Relaxed structures: P41212 SiO2(101) on Pna21 CdP2(100)

2 cells of SiO2(101) on 3 of CdP2(100), with [010] along [001]; the film is strained by +4.4% and −4.2% in the plane and −0.7% along its normal. The learned potential PET-MAD placed the film on the substrate, for up to three pairs of terminations. DFT then relaxed up to 6 Å on each side of the interface, with the rest of the substrate held and the rest of the film rigid, and the same atoms of each slab alone.

The interface (24 Cd, 80 O, 48 P and 40 Si atoms), relaxed in r2SCAN+rVV10:
192
Lattice="5.1701 0 0 0 16.2071 0 0 0 51.84" pbc="T T F"
P 4.522 2.498 6.692
P 4.522 7.901 6.692
P 4.522 13.303 6.692
Cd 2.795 0.645 6.977
Cd 2.795 6.047 6.977
Cd 2.795 11.449 6.977
P 3.411 3.843 7.984
P 3.411 9.245 7.984
P 3.411 14.647 7.984
P 0.71 1.497 8.136
P 0.71 6.899 8.136
P 0.71 12.302 8.136
P 1.788 3.017 9.242
P 1.788 8.42 9.242
P 1.788 13.822 9.242
Cd 0.014 4.845 9.583
Cd 0.014 10.248 9.583
Cd 0.014 15.65 9.583
Cd 2.588 2.16 11.476
Cd 2.588 7.562 11.476
Cd 2.588 12.965 11.476
P 4.375 0.318 11.811
P 4.375 5.72 11.811
P 4.375 11.122 11.811
P 3.357 4.176 12.935
P 3.357 9.579 12.935
P 3.357 14.981 12.935
P 0.772 1.226 13.059
P 0.772 6.628 13.059
P 0.772 12.031 13.059
P 1.79 5.085 14.183
P 1.79 10.487 14.183
P 1.79 15.89 14.183
Cd 0.003 3.242 14.518
Cd 0.003 8.645 14.518
Cd 0.003 14.047 14.518
Cd 2.588 0.541 16.436
Cd 2.588 5.944 16.436
Cd 2.588 11.346 16.436
P 4.375 2.384 16.771
P 4.375 7.786 16.771
P 4.375 13.188 16.771
P 3.357 3.927 17.894
P 3.357 9.33 17.894
P 3.357 14.732 17.894
P 0.772 1.475 18.019
P 0.772 6.877 18.019
P 0.772 12.28 18.019
P 1.79 3.019 19.142
P 1.79 8.421 19.142
P 1.79 13.823 19.142
Cd 0.003 4.861 19.477
Cd 0.003 10.264 19.477
Cd 0.003 15.666 19.477
Cd 2.531 2.252 21.392
Cd 2.689 7.577 21.386
Cd 2.55 12.895 21.43
P 4.258 0.427 21.531
P 4.528 5.717 21.782
P 4.313 11.003 21.893
P 3.247 15.068 22.586
P 0.724 1.213 22.789
P 3.562 4.104 22.887
P 0.961 6.571 23.003
P 3.212 9.582 23.093
P 0.696 12.01 23.105
P 1.844 16.028 23.995
P 2.044 4.989 24.142
Cd 0.024 14.302 24.099
Cd 5.115 8.468 24.312
P 1.55 10.493 24.379
Cd 0.096 2.888 24.563
O 3.014 5.971 25.061
O 3.652 13.68 25.461
O 3.676 8.046 26.407
O 3.494 16.185 26.538
Si 3.124 6.512 26.593
Si 1.434 10.814 26.717
Si 3.82 14.592 26.734
Si 0.487 2.628 27.004
O 1.641 6.511 27.223
O 0.303 9.72 27.218
O 2.901 10.396 27.243
O 0.223 14.651 27.218
O 1.006 12.201 27.362
O 1.609 1.55 27.506
O 4.247 5.759 27.464
Si 3.957 9.219 27.525
O 4.189 2.299 27.65
Si 3.14 1.064 27.673
O 1.011 4.004 27.762
O 2.808 14.053 27.905
Si 0.598 5.521 28.004
Si 1.249 13.698 27.992
O 3.675 8.558 28.98
O 3.358 0.327 29.105
O 0.841 13.812 29.542
O 0.754 5.906 29.562
O 3.318 2.492 30.519
O 3.298 10.591 30.497
Si 3.622 0.912 30.571
Si 3.64 9.026 30.555
O 5.154 0.703 31.056
Si 0.537 5.323 31.056
O 5.154 8.807 31.056
Si 0.537 13.426 31.056
O 4.167 4.848 31.152
O 4.167 12.952 31.152
O 1.582 4.162 31.466
O 1.582 12.266 31.466
O 2.568 0.202 31.562
Si 3.123 3.687 31.563
O 2.568 8.306 31.562
Si 3.123 11.791 31.563
O 0.729 6.521 32.109
Si 1.042 8.098 32.052
O 0.729 14.625 32.109
Si 1.042 16.201 32.052
O 3.442 3.131 33.051
O 3.442 11.234 33.051
O 0.861 0.556 33.556
O 0.861 8.659 33.556
O 3.316 5.269 34.496
O 3.316 13.372 34.496
Si 3.627 3.692 34.555
Si 3.627 11.796 34.555
Si 0.537 -0.001 35.043
O 5.154 3.483 35.044
Si 0.537 8.102 35.043
O 5.154 11.587 35.044
O 4.167 7.628 35.14
O 4.167 15.732 35.14
O 2.568 2.982 35.55
O 1.582 6.942 35.453
O 2.568 11.085 35.55
O 1.582 15.046 35.453
Si 3.123 6.467 35.551
Si 3.123 14.571 35.551
Si 1.042 2.774 36.04
Si 1.042 10.877 36.04
O 0.729 1.198 36.097
O 0.729 9.301 36.097
O 3.442 5.91 37.039
O 3.442 14.014 37.039
O 0.861 3.336 37.544
O 0.861 11.439 37.544
Si 3.627 6.472 38.543
O 3.316 8.049 38.484
Si 3.627 14.576 38.543
O 3.316 16.152 38.484
Si 0.537 2.779 39.031
O 5.154 6.263 39.032
Si 0.537 10.882 39.031
O 5.154 14.367 39.032
O 4.167 2.304 39.128
O 4.167 10.408 39.128
O 1.582 1.619 39.441
O 1.582 9.722 39.441
Si 3.123 1.143 39.538
O 2.568 5.762 39.538
Si 3.123 9.247 39.538
O 2.568 13.865 39.538
Si 1.039 5.561 40.03
Si 1.039 13.665 40.03
O 0.731 3.978 40.108
O 0.731 12.082 40.108
O 3.464 0.58 40.995
O 3.464 8.684 40.995
O 0.883 6.121 41.551
O 0.883 14.224 41.551
Si 3.883 1.017 42.487
O 3.679 2.69 42.501
Si 3.883 9.121 42.487
O 3.679 10.794 42.501
O 0.262 0.727 42.698
O 0.262 8.831 42.698
Si 3.329 4.051 43.138
Si 0.782 5.744 43.114
Si 3.329 12.154 43.138
Si 0.782 13.847 43.114
O 1.842 4.485 43.34
O 1.842 12.588 43.34
O 4.455 5.099 43.397
O 4.455 13.202 43.397
O 2.831 0.395 43.488
O 2.831 8.499 43.488
Si 1.255 0.444 44.029
Si 1.255 8.547 44.029
O 1.01 6.881 44.174
O 1.01 14.985 44.174
O 0.981 1.422 45.178
O 0.981 9.526 45.178

The strained slab of P41212 SiO2(101) alone (80 O and 40 Si atoms), relaxed in r2SCAN+rVV10:
120
Lattice="5.1701 0 0 0 16.2071 0 0 0 33.6" pbc="T T F"
O 3.329 5.378 6.943
O 5.006 12.398 7.92
Si 3.664 6.292 8.127
O 3.398 7.958 8.075
O 3.923 15.334 8.173
O 1.815 10.083 8.543
O 2.545 1.474 8.566
Si 4.578 13.838 8.628
O 0.073 6.176 8.702
O 5.121 1.423 8.823
Si 0.542 11.094 8.816
Si 1.243 2.312 8.871
Si 3.788 0.491 9.045
O 0.92 14.382 8.97
Si 3.149 9.192 9.051
O 4.42 10.216 9.083
O 1.149 3.771 9.35
O 2.72 5.903 9.471
Si 1.192 5.501 9.586
O 3.391 13.46 9.722
Si 1.79 13.47 10.01
O 1.157 11.979 10.053
O 3.563 0.268 10.632
O 3.164 8.625 10.607
O 0.805 5.727 11.141
O 1.247 14.131 11.374
O 3.309 2.467 12.078
Si 3.611 9.021 12.117
O 3.377 10.616 12.117
Si 3.644 0.892 12.158
O 5.167 0.7 12.656
Si 0.551 5.32 12.656
O 5.167 8.804 12.656
Si 0.551 13.423 12.656
O 4.18 4.845 12.752
O 4.18 12.949 12.752
O 1.596 4.16 13.066
O 1.596 12.263 13.066
O 2.582 0.199 13.162
Si 3.136 3.684 13.163
O 2.582 8.303 13.162
Si 3.136 11.788 13.163
O 0.743 6.518 13.71
Si 1.055 8.095 13.652
O 0.743 14.622 13.71
Si 1.055 16.198 13.652
O 3.456 3.128 14.651
O 3.456 11.231 14.651
O 0.875 0.553 15.156
O 0.875 8.657 15.156
O 3.33 5.266 16.096
O 3.33 13.37 16.096
Si 3.641 3.689 16.155
Si 3.641 11.793 16.155
O 5.167 3.48 16.644
Si 0.551 8.1 16.643
O 5.167 11.584 16.644
Si 0.551 16.203 16.643
O 4.18 7.625 16.74
O 4.18 15.729 16.74
O 2.582 2.979 17.15
O 1.596 6.939 17.053
O 2.582 11.083 17.15
O 1.596 15.043 17.053
Si 3.136 6.464 17.151
Si 3.136 14.568 17.151
Si 1.055 2.771 17.64
Si 1.055 10.874 17.64
O 0.743 1.195 17.697
O 0.743 9.298 17.697
O 3.456 5.908 18.639
O 3.456 14.011 18.639
O 0.875 3.333 19.144
O 0.875 11.437 19.144
Si 3.641 6.469 20.143
O 3.33 8.046 20.084
Si 3.641 14.573 20.143
O 3.33 16.149 20.084
Si 0.551 2.776 20.631
O 5.167 6.26 20.632
Si 0.551 10.88 20.631
O 5.167 14.364 20.632
O 4.18 2.301 20.728
O 4.18 10.405 20.728
O 1.596 1.616 21.041
O 1.596 9.719 21.041
Si 3.136 1.141 21.139
O 2.582 5.759 21.137
Si 3.136 9.244 21.139
O 2.582 13.862 21.137
Si 1.053 5.558 21.63
Si 1.053 13.662 21.63
O 0.745 3.975 21.709
O 0.745 12.079 21.709
O 3.478 0.577 22.595
O 3.478 8.681 22.595
O 0.897 6.118 23.151
O 0.897 14.221 23.151
Si 3.897 1.014 24.087
O 3.693 2.687 24.101
Si 3.897 9.118 24.087
O 3.693 10.791 24.101
O 0.275 0.724 24.298
O 0.275 8.828 24.298
Si 3.342 4.048 24.738
Si 0.795 5.741 24.714
Si 3.342 12.151 24.738
Si 0.795 13.844 24.714
O 1.856 4.482 24.94
O 1.856 12.585 24.94
O 4.468 5.096 24.997
O 4.468 13.199 24.997
O 2.844 0.392 25.088
O 2.844 8.496 25.088
Si 1.269 0.441 25.629
Si 1.269 8.544 25.629
O 1.024 6.878 25.774
O 1.024 14.982 25.774
O 0.995 1.419 26.779
O 0.995 9.523 26.779
